Relaxed structures: AgGa2AsSe2

In AgGa2AsSe2, a fraction x of the Se atoms was replaced by S. Every composition used one cell of 12 atoms with 4 of these sites, and the atoms and the lattice relaxed.

AgGa2AsSe2 (F222), relaxed in PBEsol (VASP):
{"group": "F222", "cell": {"a": 5.637, "b": 5.64, "c": 18.001}, "sites": [["Ag", "4a", 0, 0, 0], ["As", "4c", 0.25, 0.25, 0.25], ["Ga", "8g", 0, 0, 0.3284], ["Se", "8h", 0.25, 0.25, 0.5922]]}

AgGa2AsSe2 (F222), relaxed in r2SCAN (GPAW):
{"group": "F222", "cell": {"a": 5.641, "b": 5.642, "c": 18.334}, "sites": [["Ag", "4a", 0, 0, 0], ["As", "4c", 0.25, 0.25, 0.25], ["Ga", "8g", 0, 0, 0.3271], ["Se", "8h", 0.25, 0.25, 0.5949]]}

AgGa2AsSe2 (F222), relaxed in WC (SIESTA):
{"group": "F222", "cell": {"a": 5.676, "b": 5.677, "c": 18.209}, "sites": [["Ag", "4a", 0, 0, 0], ["As", "4c", 0.25, 0.25, 0.25], ["Ga", "8g", 0, 0, 0.328], ["Se", "8h", 0.25, 0.25, 0.5926]]}

Ag2Ga4As2Se3S (C2), relaxed in WC (SIESTA):
{"group": "C2", "cell": {"a": 5.631, "b": 18.009, "c": 5.633, "beta": 90.61}, "sites": [["Ag", "4c", 0.2287, 0.2541, 0.2729], ["As", "2a", 0, 0.4974, 0], ["As", "2b", 0, 0.9987, 0.5], ["Ga", "4c", 0.2485, 0.4193, 0.7469], ["Ga", "4c", 0.249, 0.578, 0.2474], ["S", "2b", 0, 0.347, 0.5], ["Se", "2a", 0, 0.1586, 0], ["Se", "2a", 0, 0.8377, 0], ["Se", "2b", 0, 0.6579, 0.5]]}

AgGa2AsSeS (C2221), relaxed in r2SCAN (GPAW):
{"group": "C222_1", "cell": {"a": 5.564, "b": 18.011, "c": 5.551}, "sites": [["Ag", "4a", 0.2092, 0.5, 0], ["As", "4b", 0, 0.251, 0.25], ["Ga", "8c", 0.2491, 0.3294, 0.5047], ["S", "4b", 0, 0.4018, 0.75], ["Se", "4b", 0, 0.0904, 0.75]]}

AgGa2AsSeS (C2221), relaxed in WC (SIESTA):
{"group": "C222_1", "cell": {"a": 5.598, "b": 17.816, "c": 5.577}, "sites": [["Ag", "4a", 0.2073, 0.5, 0], ["As", "4b", 0, 0.2513, 0.25], ["Ga", "8c", 0.249, 0.3307, 0.5062], ["S", "4b", 0, 0.4045, 0.75], ["Se", "4b", 0, 0.0875, 0.75]]}

Ag2Ga4As2SeS3 (C2), relaxed in WC (SIESTA):
{"group": "C2", "cell": {"a": 5.547, "b": 17.636, "c": 5.548, "beta": 90.6}, "sites": [["Ag", "4c", 0.2269, 0.7542, 0.7254], ["As", "2a", 0, 0.4987, 0], ["As", "2b", 0, 0.9973, 0.5], ["Ga", "4c", 0.2485, 0.5806, 0.2533], ["Ga", "4c", 0.2491, 0.4167, 0.7527], ["S", "2a", 0, 0.8411, 0], ["S", "2b", 0, 0.3418, 0.5], ["S", "2b", 0, 0.6544, 0.5], ["Se", "2a", 0, 0.1637, 0]]}

AgGa2AsS2 (F222), relaxed in PBEsol (VASP):
{"group": "F222", "cell": {"a": 5.47, "b": 5.472, "c": 17.337}, "sites": [["Ag", "4a", 0, 0, 0], ["As", "4d", 0.25, 0.25, 0.75], ["Ga", "8g", 0, 0, 0.3331], ["S", "8h", 0.25, 0.25, 0.0914]]}

AgGa2AsS2 (started in F222), relaxed in r2SCAN (GPAW):
{"group": "I-4m2", "cell": {"a": 3.881, "c": 17.686}, "sites": [["Ag", "2a", 0, 0, 0], ["As", "2d", 0, 0.5, 0.75], ["Ga", "4e", 0, 0, 0.3315], ["S", "4f", 0, 0.5, 0.0941]]}

AgGa2AsS2 (started in F222), relaxed in WC (SIESTA):
{"group": "I-4m2", "cell": {"a": 3.894, "c": 17.464}, "sites": [["Ag", "2a", 0, 0, 0], ["As", "2d", 0, 0.5, 0.75], ["Ga", "4e", 0, 0, 0.3331], ["S", "4f", 0, 0.5, 0.091]]}
